Relaxed structures: NaBTiO4

In NaBTiO4, every Ti atom was replaced by V, Zr or Hf. Each began in the structure of NaBTiO4, and the atoms and the lattice relaxed within its symmetry.

NaBTiO4 (I-4), relaxed in HISS:
{"group": "I-4", "cell": {"a": 4.913, "c": 7.271}, "sites": [["B", "2d", 0, 0.5, 0.75], ["Na", "2a", 0, 0, 0], ["O", "8g", 0.1145, 0.2832, 0.6355], ["Ti", "2b", 0, 0, 0.5]]}

NaBVO4 (I-4), spin-polarized, relaxed in PBEsol:
{"group": "I-4", "cell": {"a": 4.837, "c": 7.311}, "sites": [["B", "2d", 0, 0.5, 0.75], ["Na", "2a", 0, 0, 0], ["O", "8g", 0.122, 0.2786, 0.6374], ["V", "2b", 0, 0, 0.5]]}

NaBVO4 (I-4), spin-polarized, relaxed in HISS:
{"group": "I-4", "cell": {"a": 4.803, "c": 7.314}, "sites": [["B", "2d", 0, 0.5, 0.75], ["Na", "2a", 0, 0, 0], ["O", "8g", 0.1198, 0.2773, 0.6381], ["V", "2b", 0, 0, 0.5]]}

NaBZrO4 (I-4), relaxed in PBEsol:
{"group": "I-4", "cell": {"a": 5.075, "c": 7.503}, "sites": [["B", "2d", 0, 0.5, 0.75], ["Na", "2a", 0, 0, 0], ["O", "8g", 0.1325, 0.2991, 0.6387], ["Zr", "2b", 0, 0, 0.5]]}

NaBZrO4 (I-4), relaxed in r2SCAN:
{"group": "I-4", "cell": {"a": 5.071, "c": 7.461}, "sites": [["B", "2d", 0, 0.5, 0.75], ["Na", "2a", 0, 0, 0], ["O", "8g", 0.1356, 0.3005, 0.6386], ["Zr", "2b", 0, 0, 0.5]]}

NaBZrO4 (I-4), relaxed in HISS:
{"group": "I-4", "cell": {"a": 5.062, "c": 7.472}, "sites": [["B", "2d", 0, 0.5, 0.75], ["Na", "2a", 0, 0, 0], ["O", "8g", 0.1309, 0.2995, 0.6387], ["Zr", "2b", 0, 0, 0.5]]}

NaBHfO4 (I-4), relaxed in PBEsol:
{"group": "I-4", "cell": {"a": 5.059, "c": 7.5}, "sites": [["B", "2d", 0, 0.5, 0.75], ["Hf", "2b", 0, 0, 0.5], ["Na", "2a", 0, 0, 0], ["O", "8g", 0.1306, 0.2973, 0.6386]]}

NaBHfO4 (I-4), relaxed in r2SCAN:
{"group": "I-4", "cell": {"a": 5.052, "c": 7.465}, "sites": [["B", "2d", 0, 0.5, 0.75], ["Hf", "2b", 0, 0, 0.5], ["Na", "2a", 0, 0, 0], ["O", "8g", 0.133, 0.2982, 0.6385]]}

NaBHfO4 (I-4), relaxed in HISS:
{"group": "I-4", "cell": {"a": 5.051, "c": 7.475}, "sites": [["B", "2d", 0, 0.5, 0.75], ["Hf", "2b", 0, 0, 0.5], ["Na", "2a", 0, 0, 0], ["O", "8g", 0.1294, 0.2981, 0.6387]]}

NaBHfO4 (I-4), held on the lattice of NaBTiO4, relaxed in HSE06:
{"group": "I-4", "cell": {"a": 4.929, "c": 7.301}, "sites": [["B", "2d", 0, 0.5, 0.75], ["Hf", "2b", 0, 0, 0.5], ["Na", "2a", 0, 0, 0], ["O", "8g", 0.1468, 0.3001, 0.6393]]}

NaBHfO4 (I-4), held on the lattice of NaBTiO4, relaxed in PBEsol:
{"group": "I-4", "cell": {"a": 4.931, "c": 7.315}, "sites": [["B", "2d", 0, 0.5, 0.75], ["Hf", "2b", 0, 0, 0.5], ["Na", "2a", 0, 0, 0], ["O", "8g", 0.1473, 0.2992, 0.6394]]}

NaBHfO4 (I-4), held on the lattice of NaBTiO4, relaxed in r2SCAN:
{"group": "I-4", "cell": {"a": 4.922, "c": 7.281}, "sites": [["B", "2d", 0, 0.5, 0.75], ["Hf", "2b", 0, 0, 0.5], ["Na", "2a", 0, 0, 0], ["O", "8g", 0.1493, 0.3, 0.6394]]}

NaBHfO4 (I-4), held on the lattice of NaBTiO4, relaxed in HISS:
{"group": "I-4", "cell": {"a": 4.913, "c": 7.271}, "sites": [["B", "2d", 0, 0.5, 0.75], ["Hf", "2b", 0, 0, 0.5], ["Na", "2a", 0, 0, 0], ["O", "8g", 0.1473, 0.3006, 0.6393]]}
